Relaxed structures from a DFT study of these cases, among others:
- the reaction SrH* + F* + H2(g) → SrH2* + HF(g) at a top Sr atom (originally bonded to 7 F) on SrF2(111)
- the reaction SrH2* → Sr vacancy + SrH2(g) at a top Sr atom (originally bonded to 7 F) on SrF2(111)
- the reaction Sr* + 2 F* → Sr vacancy + SrF2(g) at a top Sr atom (originally bonded to 7 F) on SrF2(111)
- the reaction Sr* + 2 F* + 2 H2(g) → Sr vacancy + SrH2(g) + 2 HF(g) at a top Sr atom (originally bonded to 7 F) on SrF2(111)
- the etch reaction SrF2(s) + 2 H2(g) → SrH2(g) + 2 HF(g) of bulk SrF2 (Fm-3m)
- the reaction SrH* + F* + SiH4(g) → SrH2* + SiH3F(g) at a top Sr atom (originally bonded to 7 F) on SrF2(111)
- the reaction Sr* + 2 F* + 2 SiH4(g) → Sr vacancy + SrH2(g) + 2 SiH3F(g) at a top Sr atom (originally bonded to 7 F) on SrF2(111)
- a top Sr atom (originally bonded to 7 F) carrying 1 H (the surface has 1 F fewer) on SrF2(111)

They can include metastable forms and reference structures, such as a clean host or a free molecule. Learned potentials proposed many of the starting structures, and made any amorphous part.

A slab (52 F, 2 H and 27 Sr atoms), relaxed in r2SCAN+rVV10 with the first 18 atoms held:
81
Lattice="12.2258 0 0 6.1129 10.5879 0 0 0 27.5" pbc="T T F"
F 2.039 3.528 6.001
F 6.114 3.528 6.001
F 10.19 3.528 6
F 4.077 7.057 6.001
F 8.152 7.057 6.001
F 12.227 7.057 6.001
F 6.114 10.587 6.001
F 10.19 10.587 6
F 14.265 10.586 6.001
Sr 4.076 2.352 6.808
Sr 8.152 2.352 6.808
Sr 12.227 2.352 6.808
Sr 6.114 5.881 6.809
Sr 10.189 5.881 6.808
Sr 14.265 5.881 6.808
Sr 8.152 9.41 6.808
Sr 12.227 9.41 6.808
Sr 16.302 9.41 6.809
F 6.114 8.234 7.648
F 14.265 8.234 7.65
F 2.039 1.176 7.654
F 6.114 1.175 7.652
F 10.19 1.175 7.652
F 4.077 4.704 7.65
F 8.152 4.705 7.652
F 12.226 4.704 7.655
F 10.19 8.233 7.654
F 4.076 2.351 9.287
F 8.152 2.352 9.284
F 12.227 2.353 9.286
F 6.114 5.88 9.282
F 10.19 5.881 9.286
F 14.262 5.88 9.284
F 8.153 9.411 9.284
F 12.226 9.41 9.287
F 16.301 9.411 9.281
Sr 2.038 1.177 10.133
Sr 6.115 1.176 10.131
Sr 10.192 1.175 10.129
Sr 4.077 4.705 10.127
Sr 8.152 4.706 10.129
Sr 12.225 4.704 10.136
Sr 6.113 8.234 10.121
Sr 10.189 8.232 10.134
Sr 14.264 8.235 10.125
F 8.156 0.003 10.973
F 6.119 3.53 10.973
F 10.184 3.526 10.976
F 14.264 3.534 10.978
F 4.075 7.057 10.966
F 8.148 7.061 10.97
F 12.231 7.055 10.978
F 6.114 10.582 10.971
F 10.184 10.584 10.981
F 2.024 1.187 12.613
F 6.112 1.174 12.602
F 10.207 1.177 12.611
F 4.084 4.706 12.599
F 8.161 4.719 12.61
F 12.21 4.694 12.626
F 6.105 8.229 12.594
F 10.191 8.215 12.613
F 14.27 8.239 12.599
Sr 8.153 -0.001 13.45
Sr 4.076 7.058 13.445
Sr 8.13 7.069 13.449
Sr 6.113 10.562 13.45
Sr 2.058 3.54 13.455
Sr 6.115 3.531 13.45
Sr 10.166 3.514 13.454
Sr 12.248 7.068 13.454
Sr 10.188 10.586 13.455
F 8.142 2.346 14.239
F 4.084 2.353 14.245
F 6.106 5.883 14.248
F 14.278 5.888 14.239
F 8.148 9.408 14.238
F 12.233 9.416 14.245
F 16.3 9.402 14.248
H 12.231 2.338 14.391
H 10.18 5.889 14.391

A slab (52 F, 2 H and 27 Sr atoms), relaxed in r2SCAN+rVV10 with the first 18 atoms held:
81
Lattice="12.2258 0 0 6.1129 10.5879 0 0 0 27.5" pbc="T T F"
F 2.039 3.528 6.001
F 6.114 3.528 6.001
F 10.19 3.528 6
F 4.077 7.057 6.001
F 8.152 7.057 6.001
F 12.227 7.057 6.001
F 6.114 10.587 6.001
F 10.19 10.587 6
F 14.265 10.586 6.001
Sr 4.076 2.352 6.808
Sr 8.152 2.352 6.808
Sr 12.227 2.352 6.808
Sr 6.114 5.881 6.809
Sr 10.189 5.881 6.808
Sr 14.265 5.881 6.808
Sr 8.152 9.41 6.808
Sr 12.227 9.41 6.808
Sr 16.302 9.41 6.809
F 12.228 4.705 7.646
F 2.039 1.175 7.656
F 6.115 1.174 7.654
F 10.188 1.176 7.655
F 4.075 4.704 7.651
F 8.153 4.704 7.656
F 6.115 8.233 7.652
F 10.191 8.235 7.651
F 14.265 8.232 7.652
F 4.08 2.35 9.285
F 8.153 2.351 9.287
F 12.23 2.352 9.285
F 6.118 5.88 9.287
F 10.191 5.88 9.282
F 14.267 5.881 9.279
F 8.154 9.408 9.289
F 12.229 9.409 9.286
F 16.305 9.411 9.287
Sr 2.044 1.177 10.132
Sr 6.121 1.177 10.135
Sr 10.192 1.176 10.135
Sr 4.078 4.707 10.128
Sr 8.155 4.7 10.135
Sr 12.23 4.705 10.12
Sr 6.118 8.235 10.132
Sr 10.191 8.233 10.131
Sr 14.266 8.232 10.126
F 4.083 0.003 10.981
F 12.224 0.003 10.981
F 2.04 3.53 10.973
F 6.112 3.531 10.977
F 10.197 3.531 10.978
F 4.08 7.057 10.971
F 8.156 7.052 10.979
F 12.228 7.055 10.972
F 14.265 10.581 10.978
F 2.043 1.175 12.608
F 6.134 1.187 12.621
F 10.175 1.185 12.621
F 4.072 4.708 12.605
F 8.151 4.685 12.618
H 12.237 4.71 12.601
F 6.118 8.236 12.605
F 10.191 8.237 12.607
F 14.265 8.224 12.604
Sr 4.078 7.058 13.447
Sr 12.23 7.063 13.448
Sr 0.001 0.002 13.454
Sr 4.079 0.001 13.455
Sr 2.045 3.527 13.452
Sr 6.094 3.544 13.456
Sr 10.21 3.539 13.457
Sr 8.154 7.057 13.452
Sr 14.265 10.56 13.456
F 12.238 2.36 14.247
F 6.109 5.889 14.247
F 10.201 5.885 14.244
F 16.308 9.401 14.247
F 4.074 2.351 14.257
F 14.264 5.879 14.253
F 8.155 9.412 14.251
F 12.226 9.406 14.254
H 8.149 2.351 14.401

A slab (52 F, 2 H and 27 Sr atoms), relaxed in r2SCAN+rVV10 with the first 18 atoms held:
81
Lattice="12.2258 0 0 6.1129 10.5879 0 0 0 27.5" pbc="T T F"
F 2.039 3.528 6.001
F 6.114 3.528 6.001
F 10.19 3.528 6
F 4.077 7.057 6.001
F 8.152 7.057 6.001
F 12.227 7.057 6.001
F 6.114 10.587 6.001
F 10.19 10.587 6
F 14.265 10.586 6.001
Sr 4.076 2.352 6.808
Sr 8.152 2.352 6.808
Sr 12.227 2.352 6.808
Sr 6.114 5.881 6.809
Sr 10.189 5.881 6.808
Sr 14.265 5.881 6.808
Sr 8.152 9.41 6.808
Sr 12.227 9.41 6.808
Sr 16.302 9.41 6.809
F 10.191 1.176 7.65
F 2.038 1.176 7.654
F 6.114 1.174 7.652
F 4.076 4.705 7.65
F 8.152 4.705 7.65
F 12.227 4.704 7.654
F 6.114 8.234 7.651
F 10.19 8.234 7.652
F 14.264 8.234 7.652
F 4.076 2.351 9.285
F 8.153 2.351 9.283
F 12.227 2.352 9.286
F 6.114 5.881 9.283
F 10.191 5.88 9.285
F 14.263 5.881 9.285
F 8.151 9.412 9.285
F 12.228 9.41 9.287
F 16.302 9.412 9.283
Sr 2.037 1.177 10.134
Sr 6.115 1.175 10.131
Sr 10.192 1.176 10.129
Sr 4.077 4.706 10.126
Sr 8.15 4.704 10.126
Sr 12.227 4.702 10.134
Sr 6.114 8.233 10.126
Sr 10.189 8.234 10.13
Sr 14.264 8.235 10.131
F 4.072 0.002 10.977
F 8.157 0.002 10.979
F 2.044 3.531 10.976
F 6.115 3.527 10.97
F 10.184 3.529 10.979
F 4.076 7.058 10.97
F 8.153 7.058 10.969
F 12.227 7.052 10.977
F 6.113 10.582 10.979
F 2.024 1.184 12.618
F 6.113 1.172 12.606
H 10.208 1.186 12.614
F 4.085 4.709 12.601
F 8.143 4.713 12.602
F 12.227 4.688 12.618
F 6.118 8.223 12.603
F 10.192 8.235 12.603
F 14.261 8.234 12.606
Sr 6.115 3.53 13.447
Sr 4.078 7.057 13.447
Sr 8.153 7.058 13.448
Sr 4.076 0 13.454
Sr 2.061 3.541 13.454
Sr 10.167 3.553 13.458
Sr 12.228 7.057 13.454
Sr 6.125 10.554 13.458
Sr 14.26 10.584 13.456
F 4.085 2.355 14.248
F 8.149 2.353 14.243
F 14.272 5.887 14.248
F 16.302 9.407 14.243
F 6.114 5.881 14.258
F 10.184 5.894 14.254
F 8.161 9.399 14.254
F 12.223 9.408 14.259
H 12.227 2.351 14.408

A slab (52 F, 2 H and 27 Sr atoms), relaxed in r2SCAN+rVV10 with the first 18 atoms held:
81
Lattice="12.2258 0 0 6.1129 10.5879 0 0 0 27.5" pbc="T T F"
F 2.039 3.528 6.001
F 6.114 3.528 6.001
F 10.19 3.528 6
F 4.077 7.057 6.001
F 8.152 7.057 6.001
F 12.227 7.057 6.001
F 6.114 10.587 6.001
F 10.19 10.587 6
F 14.265 10.586 6.001
Sr 4.076 2.352 6.808
Sr 8.152 2.352 6.808
Sr 12.227 2.352 6.808
Sr 6.114 5.881 6.809
Sr 10.189 5.881 6.808
Sr 14.265 5.881 6.808
Sr 8.152 9.41 6.808
Sr 12.227 9.41 6.808
Sr 16.302 9.41 6.809
F 10.189 1.175 7.648
F 12.228 4.706 7.649
F 2.039 1.175 7.656
F 6.114 1.174 7.653
F 4.075 4.704 7.653
F 8.153 4.705 7.655
F 6.115 8.233 7.653
F 10.191 8.235 7.651
F 14.265 8.232 7.654
F 4.079 2.351 9.285
F 8.153 2.351 9.284
F 12.231 2.353 9.283
F 6.117 5.88 9.287
F 10.192 5.879 9.283
F 14.266 5.881 9.283
F 8.153 9.409 9.288
F 12.23 9.409 9.286
F 16.304 9.41 9.286
Sr 2.043 1.178 10.132
Sr 6.119 1.176 10.132
Sr 10.194 1.174 10.127
Sr 4.079 4.707 10.131
Sr 8.155 4.702 10.132
Sr 12.229 4.705 10.125
Sr 6.117 8.235 10.132
Sr 10.191 8.233 10.13
Sr 14.266 8.233 10.131
F 0.001 0.002 10.981
F 4.078 -0.001 10.978
F 8.152 -0.001 10.98
F 2.041 3.531 10.979
F 6.116 3.528 10.977
F 10.194 3.526 10.982
F 4.079 7.056 10.977
F 8.156 7.058 10.975
F 12.229 7.056 10.977
F 2.046 1.176 12.612
F 6.112 1.176 12.612
H 10.187 1.173 12.613
F 4.081 4.703 12.61
F 8.15 4.707 12.61
H 12.23 4.709 12.608
F 6.119 8.232 12.609
F 10.193 8.236 12.608
F 14.263 8.234 12.613
Sr 4.079 7.059 13.45
Sr 2.047 3.527 13.455
Sr 6.116 3.531 13.453
Sr 10.184 3.532 13.459
Sr 8.156 7.059 13.45
Sr 12.228 7.066 13.455
Sr 6.124 10.584 13.456
Sr 10.19 10.586 13.454
Sr 14.258 10.583 13.459
F 12.225 2.355 14.249
F 4.085 2.349 14.268
F 8.154 2.348 14.259
F 6.114 5.882 14.256
F 10.194 5.884 14.257
F 14.267 5.88 14.256
F 8.16 9.406 14.26
F 12.221 9.414 14.271
F 16.305 9.414 14.253

A molecule (2 H and 1 Sr atoms), relaxed in r2SCAN+rVV10:
3
pbc="F F F"
Sr 0.223 -0.338 0.538
H 0.963 -0.923 -1.402
H -1.187 1.262 0.864
